Relaxed structures from a DFT study of P on Ta's site at the 1/2⟨111⟩ screw dislocation in Ta (Im-3m)

They can include metastable forms and reference structures, such as a clean host or a free molecule. Learned potentials proposed many of the starting structures, and made any amorphous part.

The defect in the perfect supercell (PTa215), relaxed in PBEsol with the first 36 atoms held:
216
Lattice="21.4369 0 -0.9474 12.0583 20.8855 0 0 0 8.5265" pbc="T T T"
Ta 8.039 9.283 0
Ta 12.058 11.603 0
Ta 24.117 13.924 0
Ta 20.097 16.244 0
Ta 10.719 9.283 0.947
Ta 6.699 11.603 0.947
Ta 18.757 13.924 0.947
Ta 22.777 16.244 0.947
Ta 9.379 6.962 1.895
Ta 9.379 11.603 1.895
Ta 21.437 13.924 1.895
Ta 21.437 18.565 1.895
Ta 8.039 9.283 2.842
Ta 12.058 11.603 2.842
Ta 24.117 13.924 2.842
Ta 20.097 16.244 2.842
Ta 10.719 9.283 3.79
Ta 6.699 11.603 3.79
Ta 18.757 13.924 3.79
Ta 22.777 16.244 3.79
Ta 9.379 6.962 4.737
Ta 9.379 11.603 4.737
Ta 21.437 13.924 4.737
Ta 21.437 18.565 4.737
Ta 8.039 9.283 5.684
Ta 12.058 11.603 5.684
Ta 24.117 13.924 5.684
Ta 20.097 16.244 5.684
Ta 10.719 9.283 6.632
Ta 6.699 11.603 6.632
Ta 18.757 13.924 6.632
Ta 22.777 16.244 6.632
Ta 9.379 6.962 7.579
Ta 9.379 11.603 7.579
Ta 21.437 13.924 7.579
Ta 21.437 18.565 7.579
Ta 21.417 0.048 -0.935
Ta 25.45 6.955 -0.945
Ta 8.039 0.001 -0.001
Ta 16.095 0.012 0.001
Ta 4.012 2.319 0.001
Ta 12.07 2.322 0.006
Ta 8.039 4.641 -0.001
Ta 16.097 4.634 -0.001
Ta 24.099 4.627 -0.001
Ta 20.097 6.937 -0.001
Ta 12.06 6.961 0
Ta 16.081 9.279 -0.006
Ta 24.113 9.274 0.006
Ta 20.098 11.598 -0.001
Ta 16.077 13.925 0
Ta 28.138 16.249 -0.005
Ta 12.057 16.256 0.003
Ta 16.071 18.572 0.001
Ta 24.12 18.567 0
Ta 32.154 18.588 0.001
P 20.083 2.299 0.099
Ta 2.664 0.011 0.946
Ta 10.722 0.001 0.949
Ta 18.762 0.019 0.948
Ta 6.693 2.32 0.941
Ta 14.759 2.324 0.948
Ta 22.743 2.317 0.933
Ta 10.721 4.64 0.949
Ta 18.773 4.608 0.935
Ta 22.767 6.942 0.944
Ta 6.696 6.96 0.948
Ta 14.744 6.957 0.946
Ta 18.76 9.273 0.944
Ta 14.738 11.605 0.948
Ta 22.775 11.599 0.948
Ta 10.717 13.93 0.949
Ta 26.796 13.923 0.948
Ta 30.816 16.254 0.947
Ta 18.756 18.567 0.948
Ta 26.802 18.572 0.946
Ta 14.732 16.252 0.954
Ta 5.353 0.002 1.891
Ta 13.407 0.005 1.897
Ta 21.427 0.008 1.905
Ta 9.38 2.321 1.896
Ta 17.426 2.319 1.909
Ta 5.352 4.638 1.892
Ta 13.407 4.638 1.896
Ta 21.433 4.634 1.903
Ta 17.422 6.959 1.89
Ta 25.447 6.955 1.896
Ta 5.357 9.279 1.896
Ta 13.4 9.283 1.893
Ta 21.437 9.27 1.894
Ta 17.417 11.602 1.892
Ta 25.455 11.6 1.895
Ta 13.396 13.927 1.897
Ta 17.415 16.247 1.896
Ta 25.458 16.244 1.893
Ta 13.387 18.584 1.893
Ta 29.475 18.567 1.895
Ta 8.039 0 2.841
Ta 16.092 0.005 2.842
Ta 4.018 2.32 2.836
Ta 12.061 2.322 2.845
Ta 20.096 2.323 2.842
Ta 8.039 4.641 2.841
Ta 16.094 4.637 2.839
Ta 24.104 4.63 2.838
Ta 20.096 6.946 2.838
Ta 12.062 6.961 2.841
Ta 16.082 9.277 2.839
Ta 24.116 9.28 2.847
Ta 20.097 11.599 2.841
Ta 8.038 13.926 2.84
Ta 16.076 13.928 2.842
Ta 12.056 16.257 2.844
Ta 28.139 16.252 2.839
Ta 16.069 18.572 2.842
Ta 24.119 18.567 2.841
Ta 32.151 18.582 2.844
Ta 2.665 0.01 3.784
Ta 10.72 0.001 3.79
Ta 18.764 0.016 3.796
Ta 6.693 2.319 3.788
Ta 14.742 2.321 3.801
Ta 22.761 2.319 3.783
Ta 10.719 4.641 3.79
Ta 18.767 4.628 3.785
Ta 6.696 6.96 3.79
Ta 14.741 6.957 3.785
Ta 22.777 6.96 3.798
Ta 18.76 9.278 3.784
Ta 14.738 11.605 3.789
Ta 22.776 11.601 3.791
Ta 10.719 13.929 3.79
Ta 26.797 13.925 3.788
Ta 14.736 16.25 3.793
Ta 18.754 18.566 3.789
Ta 26.798 18.571 3.787
Ta 5.354 0 4.733
Ta 13.407 0.003 4.74
Ta 9.38 2.321 4.737
Ta 5.354 4.64 4.732
Ta 13.405 4.641 4.739
Ta 21.43 4.623 4.748
Ta 17.419 6.964 4.725
Ta 5.358 9.281 4.738
Ta 13.398 9.283 4.736
Ta 21.436 9.275 4.739
Ta 17.418 11.602 4.735
Ta 25.455 11.601 4.739
Ta 13.397 13.928 4.739
Ta 17.416 16.245 4.737
Ta 25.457 16.245 4.736
Ta 9.38 16.25 4.735
Ta 13.396 18.569 4.748
Ta 29.475 18.564 4.73
Ta 21.428 0.019 4.751
Ta 17.439 2.325 4.752
Ta 8.041 0 5.684
Ta 16.089 0.011 5.688
Ta 4.021 2.322 5.672
Ta 12.066 2.322 5.687
Ta 8.04 4.641 5.684
Ta 16.087 4.634 5.687
Ta 24.107 4.64 5.685
Ta 4.017 6.956 5.687
Ta 12.061 6.961 5.684
Ta 20.104 6.95 5.683
Ta 16.078 9.282 5.68
Ta 24.113 9.274 5.689
Ta 20.098 11.599 5.684
Ta 8.04 13.925 5.684
Ta 16.077 13.923 5.685
Ta 28.136 16.245 5.68
Ta 12.056 16.253 5.689
Ta 16.075 18.571 5.687
Ta 24.12 18.568 5.684
Ta 32.158 18.579 5.688
Ta 20.1 2.321 5.761
Ta 2.67 0.002 6.632
Ta 10.721 0.001 6.633
Ta 6.702 2.32 6.629
Ta 14.746 2.323 6.638
Ta 10.72 4.641 6.633
Ta 18.75 4.662 6.615
Ta 6.697 6.961 6.633
Ta 14.744 6.959 6.63
Ta 22.773 6.952 6.634
Ta 18.76 9.275 6.63
Ta 14.739 11.601 6.632
Ta 22.778 11.601 6.634
Ta 10.72 13.928 6.633
Ta 26.797 13.926 6.632
Ta 14.734 16.252 6.636
Ta 30.816 16.254 6.633
Ta 18.755 18.566 6.632
Ta 26.803 18.571 6.63
Ta 30.809 20.876 6.629
Ta 5.356 0.002 7.576
Ta 13.408 0.004 7.582
Ta 1.366 2.322 7.556
Ta 9.382 2.321 7.579
Ta 17.465 2.327 7.592
Ta 5.355 4.638 7.576
Ta 13.407 4.64 7.582
Ta 21.417 4.594 7.588
Ta 17.424 6.954 7.581
Ta 5.357 9.282 7.581
Ta 13.4 9.281 7.577
Ta 21.437 9.271 7.58
Ta 17.42 11.602 7.577
Ta 25.456 11.602 7.579
Ta 13.399 13.926 7.582
Ta 17.415 16.245 7.581
Ta 25.458 16.247 7.578
Ta 13.393 18.575 7.584
Ta 29.481 18.576 7.583
Ta 8.04 13.926 8.526
